Relaxed structures from a DFT study of atomic H adsorbed on Si-terminated tetragonal MoSi2(112) precovered with 16.9 F per nm²

They can include metastable forms and reference structures, such as a clean host or a free molecule. Learned potentials proposed many of the starting structures, and made any amorphous part.

A slab (F21HMo24Si60), relaxed in rev-vdW-DF2 with the first 48 atoms held:
106
Lattice="12.8556 0 0 -3.222 9.6417 0 0 0 25" pbc="T T F"
Si 3.178 3.18 6
Si 9.606 3.18 6
Si -0.039 6.394 6
Si 6.389 6.394 6
Si 3.172 9.608 6
Si 9.6 9.608 6
Si 5.609 2.397 6.673
Si 12.036 2.397 6.673
Si 2.392 5.611 6.673
Si 8.82 5.611 6.673
Si -0.825 8.825 6.673
Si 5.603 8.825 6.673
Mo 1.581 1.583 7.321
Mo 8.009 1.583 7.321
Mo 4.793 4.797 7.321
Mo 11.22 4.797 7.321
Mo 1.576 8.011 7.321
Mo 8.004 8.011 7.321
Si 3.982 0.769 7.968
Si 10.41 0.769 7.968
Si 0.765 3.983 7.968
Si 7.193 3.983 7.968
Si 3.977 7.197 7.968
Si 10.404 7.197 7.968
Si 3.196 3.199 8.641
Si 9.624 3.199 8.641
Si -0.02 6.413 8.641
Si 6.407 6.413 8.641
Si 3.191 9.627 8.641
Si 9.619 9.627 8.641
Mo 5.597 2.385 9.289
Mo 12.024 2.385 9.289
Mo 2.38 5.599 9.289
Mo 8.808 5.599 9.289
Mo -0.836 8.813 9.289
Mo 5.591 8.813 9.289
Si 1.57 1.571 9.937
Si 7.997 1.571 9.937
Si 4.781 4.785 9.937
Si 11.209 4.785 9.937
Si 1.564 7.999 9.937
Si 7.992 7.999 9.937
Si 4 0.787 10.609
Si 10.428 0.787 10.609
Si 0.784 4.001 10.609
Si 7.212 4.001 10.609
Si 3.995 7.215 10.609
Si 10.423 7.215 10.609
Mo 3.163 3.167 11.236
Mo 9.601 3.175 11.239
Mo -0.035 6.391 11.214
Mo 6.389 6.409 11.247
Mo 3.184 9.603 11.226
Mo 9.587 9.61 11.208
Si -0.802 8.745 11.899
Si 5.544 2.349 12.022
Si 11.953 2.41 11.982
Si 8.801 5.57 12.022
Si 5.562 8.8 11.97
Si 2.327 5.533 12.053
Si 7.991 1.617 12.44
Si 4.798 4.817 12.448
Si 1.607 8.018 12.439
Si 1.522 1.56 12.503
Si -1.589 4.839 12.488
Si 8.066 8.036 12.495
Mo -2.391 7.237 13.134
Mo 3.978 0.743 13.218
Mo 7.215 4.049 13.222
Mo 4.011 7.255 13.195
Mo 10.418 0.791 13.314
Mo 0.769 3.961 13.264
Si 9.602 9.581 13.704
Si 5.936 5.972 14.257
Si 9.046 2.586 14.364
Si -0.485 6.008 14.358
Si 2.596 8.977 14.425
Si 2.559 2.39 14.476
Si -0.943 8.982 14.505
Si 5.674 8.607 14.592
H 10.197 0.135 14.92
F 0.682 7.077 14.893
Si 5.227 1.751 15.05
F 6.062 3.181 14.99
Si 8.573 5.093 15.028
F 3.103 6.275 15.022
F 9.411 6.527 15.019
F 6.975 7.42 15.002
F 6.725 0.844 15.132
F -0.286 2.965 15.091
F 10.009 4.116 15.092
Si 2.114 4.951 15.102
F 3.514 3.901 15.284
Si 11.607 1.64 15.417
F -1.002 5.588 15.829
F 5.495 5.61 15.77
F 8.482 2.315 15.854
F 2.026 2.012 15.951
F 2.328 8.549 15.956
F -1.025 8.841 16.097
F 5.294 8.886 16.128
F 12.548 0.559 16.178
F 8.134 5.069 16.549
F 4.828 1.749 16.584
F 1.662 4.987 16.619
F 10.843 2.192 16.699

A slab (F21HMo24Si60), relaxed in rev-vdW-DF2 with the first 48 atoms held:
106
Lattice="12.8556 0 0 -3.222 9.6417 0 0 0 25" pbc="T T F"
Si 3.178 3.18 6
Si 9.606 3.18 6
Si -0.039 6.394 6
Si 6.389 6.394 6
Si 3.172 9.608 6
Si 9.6 9.608 6
Si 5.609 2.397 6.673
Si 12.036 2.397 6.673
Si 2.392 5.611 6.673
Si 8.82 5.611 6.673
Si -0.825 8.825 6.673
Si 5.603 8.825 6.673
Mo 1.581 1.583 7.321
Mo 8.009 1.583 7.321
Mo 4.793 4.797 7.321
Mo 11.22 4.797 7.321
Mo 1.576 8.011 7.321
Mo 8.004 8.011 7.321
Si 3.982 0.769 7.968
Si 10.41 0.769 7.968
Si 0.765 3.983 7.968
Si 7.193 3.983 7.968
Si 3.977 7.197 7.968
Si 10.404 7.197 7.968
Si 3.196 3.199 8.641
Si 9.624 3.199 8.641
Si -0.02 6.413 8.641
Si 6.407 6.413 8.641
Si 3.191 9.627 8.641
Si 9.619 9.627 8.641
Mo 5.597 2.385 9.289
Mo 12.024 2.385 9.289
Mo 2.38 5.599 9.289
Mo 8.808 5.599 9.289
Mo -0.836 8.813 9.289
Mo 5.591 8.813 9.289
Si 1.57 1.571 9.937
Si 7.997 1.571 9.937
Si 4.781 4.785 9.937
Si 11.209 4.785 9.937
Si 1.564 7.999 9.937
Si 7.992 7.999 9.937
Si 4 0.787 10.609
Si 10.428 0.787 10.609
Si 0.784 4.001 10.609
Si 7.212 4.001 10.609
Si 3.995 7.215 10.609
Si 10.423 7.215 10.609
Mo 3.17 3.176 11.229
Mo 9.595 3.182 11.223
Mo -0.032 6.388 11.222
Mo 6.388 6.402 11.233
Mo 3.173 9.608 11.222
Mo 9.6 9.604 11.221
Si -0.831 8.764 11.919
Si 5.543 2.354 12.026
Si 11.958 2.386 12.008
Si 8.796 5.561 12.033
Si 5.552 8.802 11.961
Si 2.339 5.533 12.059
Si 7.988 1.624 12.438
Si 1.618 8.016 12.432
Si 1.57 1.586 12.453
Si -1.599 4.82 12.466
Si 4.816 4.828 12.46
Si 8.018 8.004 12.459
Mo 3.976 0.736 13.227
Mo 10.395 0.769 13.221
Mo 7.21 4.046 13.227
Mo -2.393 7.244 13.152
Mo 4.022 7.255 13.19
Mo 0.768 3.961 13.275
Si 9.48 9.457 13.746
H 0.872 0.894 14.184
Si -0.518 5.925 14.35
Si 5.958 6.019 14.292
Si 9.051 2.518 14.383
Si 2.669 8.995 14.403
Si 2.564 2.369 14.494
Si -0.681 8.704 14.566
Si 5.798 8.727 14.581
F 6.048 3.178 14.993
Si 8.584 5.051 15.038
F 3.052 6.275 15.014
F 9.432 6.479 15.027
F 0.525 7.222 14.962
F 7.012 7.371 15.014
F 6.735 0.849 15.147
Si 5.222 1.745 15.061
F -0.35 2.808 15.083
F 10.017 4.067 15.092
Si 2.119 4.915 15.108
F 3.523 3.896 15.298
Si 11.5 1.5 15.427
F -0.993 5.539 15.843
F 5.473 5.619 15.782
F 8.461 2.316 15.872
F 2.35 8.545 15.925
F 2.027 2.008 15.97
F -1.021 8.86 16.122
F 5.442 8.967 16.131
F 12.431 0.382 16.167
F 4.833 1.736 16.598
F 1.654 4.978 16.62
F 8.146 5.034 16.56
F 10.794 2.076 16.732

A slab (F21HMo24Si60), relaxed in rev-vdW-DF2 with the first 48 atoms held:
106
Lattice="12.8556 0 0 -3.222 9.6417 0 0 0 25" pbc="T T F"
Si 3.178 3.18 6
Si 9.606 3.18 6
Si -0.039 6.394 6
Si 6.389 6.394 6
Si 3.172 9.608 6
Si 9.6 9.608 6
Si 5.609 2.397 6.673
Si 12.036 2.397 6.673
Si 2.392 5.611 6.673
Si 8.82 5.611 6.673
Si -0.825 8.825 6.673
Si 5.603 8.825 6.673
Mo 1.581 1.583 7.321
Mo 8.009 1.583 7.321
Mo 4.793 4.797 7.321
Mo 11.22 4.797 7.321
Mo 1.576 8.011 7.321
Mo 8.004 8.011 7.321
Si 3.982 0.769 7.968
Si 10.41 0.769 7.968
Si 0.765 3.983 7.968
Si 7.193 3.983 7.968
Si 3.977 7.197 7.968
Si 10.404 7.197 7.968
Si 3.196 3.199 8.641
Si 9.624 3.199 8.641
Si -0.02 6.413 8.641
Si 6.407 6.413 8.641
Si 3.191 9.627 8.641
Si 9.619 9.627 8.641
Mo 5.597 2.385 9.289
Mo 12.024 2.385 9.289
Mo 2.38 5.599 9.289
Mo 8.808 5.599 9.289
Mo -0.836 8.813 9.289
Mo 5.591 8.813 9.289
Si 1.57 1.571 9.937
Si 7.997 1.571 9.937
Si 4.781 4.785 9.937
Si 11.209 4.785 9.937
Si 1.564 7.999 9.937
Si 7.992 7.999 9.937
Si 4 0.787 10.609
Si 10.428 0.787 10.609
Si 0.784 4.001 10.609
Si 7.212 4.001 10.609
Si 3.995 7.215 10.609
Si 10.423 7.215 10.609
Mo 9.591 3.183 11.22
Mo -0.033 6.39 11.213
Mo 6.39 6.407 11.237
Mo 3.166 9.613 11.234
Mo 9.605 9.602 11.207
Mo 3.169 3.159 11.251
Si -0.803 8.739 11.912
Si 5.546 2.36 12.017
Si 11.94 2.416 11.99
Si 8.79 5.563 12.017
Si 5.566 8.807 11.957
Si 2.338 5.535 12.061
Si 7.989 1.625 12.44
Si 1.615 8.007 12.448
Si 1.516 1.562 12.506
Si -1.594 4.841 12.483
Si 4.815 4.827 12.463
Si 8.047 8.034 12.492
Mo -2.406 7.223 13.121
Mo 10.395 0.793 13.22
Mo 7.214 4.052 13.224
Mo 4.037 7.258 13.184
Mo 3.984 0.743 13.29
Mo 0.764 3.961 13.269
Si 9.521 9.599 13.697
Si 5.973 6.033 14.278
Si 9.06 2.541 14.374
Si -0.499 6.017 14.356
Si 2.718 9.001 14.376
Si 2.561 2.476 14.468
Si -1.175 8.969 14.505
Si 5.817 8.742 14.579
H 0.425 9.626 14.827
F 0.676 7.087 14.87
F 6.079 3.229 15.023
Si 8.593 5.071 15.028
F 3.111 6.285 15.018
F 9.427 6.507 15.008
F 7.023 7.394 15.014
Si 5.263 1.8 15.075
F -0.346 2.847 15.079
F 10.028 4.099 15.081
Si 2.077 5.001 15.099
F 6.743 0.882 15.155
F 3.491 3.907 15.288
Si 11.513 1.538 15.433
F -1.002 5.597 15.832
F 5.495 5.634 15.772
F 2.032 1.991 15.915
F 8.47 2.345 15.865
F 2.372 8.569 15.895
F -1.21 8.805 16.098
F 5.443 8.98 16.124
F 12.438 0.447 16.205
F 4.843 1.768 16.602
F 1.655 5.029 16.623
F 8.156 5.057 16.55
F 10.791 2.134 16.722

A slab (F21Mo24Si60), relaxed in rev-vdW-DF2 with the first 48 atoms held:
105
Lattice="12.8556 0 0 -3.222 9.6417 0 0 0 25" pbc="T T F"
Si 3.178 3.18 6
Si 9.606 3.18 6
Si -0.039 6.394 6
Si 6.389 6.394 6
Si 3.172 9.608 6
Si 9.6 9.608 6
Si 5.609 2.397 6.673
Si 12.036 2.397 6.673
Si 2.392 5.611 6.673
Si 8.82 5.611 6.673
Si -0.825 8.825 6.673
Si 5.603 8.825 6.673
Mo 1.581 1.583 7.321
Mo 8.009 1.583 7.321
Mo 4.793 4.797 7.321
Mo 11.22 4.797 7.321
Mo 1.576 8.011 7.321
Mo 8.004 8.011 7.321
Si 3.982 0.769 7.968
Si 10.41 0.769 7.968
Si 0.765 3.983 7.968
Si 7.193 3.983 7.968
Si 3.977 7.197 7.968
Si 10.404 7.197 7.968
Si 3.196 3.199 8.641
Si 9.624 3.199 8.641
Si -0.02 6.413 8.641
Si 6.407 6.413 8.641
Si 3.191 9.627 8.641
Si 9.619 9.627 8.641
Mo 5.597 2.385 9.289
Mo 12.024 2.385 9.289
Mo 2.38 5.599 9.289
Mo 8.808 5.599 9.289
Mo -0.836 8.813 9.289
Mo 5.591 8.813 9.289
Si 1.57 1.571 9.937
Si 7.997 1.571 9.937
Si 4.781 4.785 9.937
Si 11.209 4.785 9.937
Si 1.564 7.999 9.937
Si 7.992 7.999 9.937
Si 4 0.787 10.609
Si 10.428 0.787 10.609
Si 0.784 4.001 10.609
Si 7.212 4.001 10.609
Si 3.995 7.215 10.609
Si 10.423 7.215 10.609
Mo 3.166 3.172 11.241
Mo 9.592 3.182 11.23
Mo -0.035 6.388 11.231
Mo 6.39 6.399 11.242
Mo 3.169 9.607 11.226
Mo 9.611 9.614 11.272
Si -0.821 8.755 11.912
Si 5.541 8.795 11.941
Si 5.543 2.355 12.019
Si 11.951 2.398 11.994
Si 8.799 5.543 12.024
Si 2.348 5.536 12.051
Si 1.568 1.59 12.448
Si 7.973 1.617 12.429
Si 1.625 8.006 12.431
Si 7.992 7.97 12.431
Si -1.606 4.816 12.471
Si 4.812 4.822 12.469
Mo 3.972 0.741 13.23
Mo 10.379 0.777 13.203
Mo 7.215 4.035 13.241
Mo -2.383 7.242 13.173
Mo 4.022 7.257 13.193
Mo 0.777 3.972 13.267
Si 9.352 9.322 13.794
Si -0.497 5.935 14.331
Si 5.963 6.022 14.288
Si 2.552 2.377 14.448
Si 9.011 2.499 14.38
Si 2.675 9.012 14.391
Si -0.639 8.696 14.551
Si 5.776 8.733 14.574
F 0.552 7.231 14.948
F 6.044 3.188 15.012
F 3.058 6.299 15.021
F 9.438 6.465 15.042
F 7.012 7.386 15
Si 5.21 1.755 15.069
F -0.387 2.958 15.077
F 10.027 4.07 15.138
Si 2.148 4.922 15.102
Si 8.594 5.032 15.053
F 6.736 0.877 15.153
Si 11.52 1.599 15.202
F 3.549 3.934 15.29
F 0.031 0.506 15.48
F -0.971 5.568 15.832
F 5.49 5.636 15.786
F 2.037 2.058 15.942
F 8.569 2.262 15.918
F 2.363 8.567 15.916
F -0.97 8.849 16.113
F 5.439 8.97 16.127
F 4.82 1.738 16.605
F 1.658 4.981 16.608
F 8.137 5.022 16.571
F 11.065 1.671 16.716
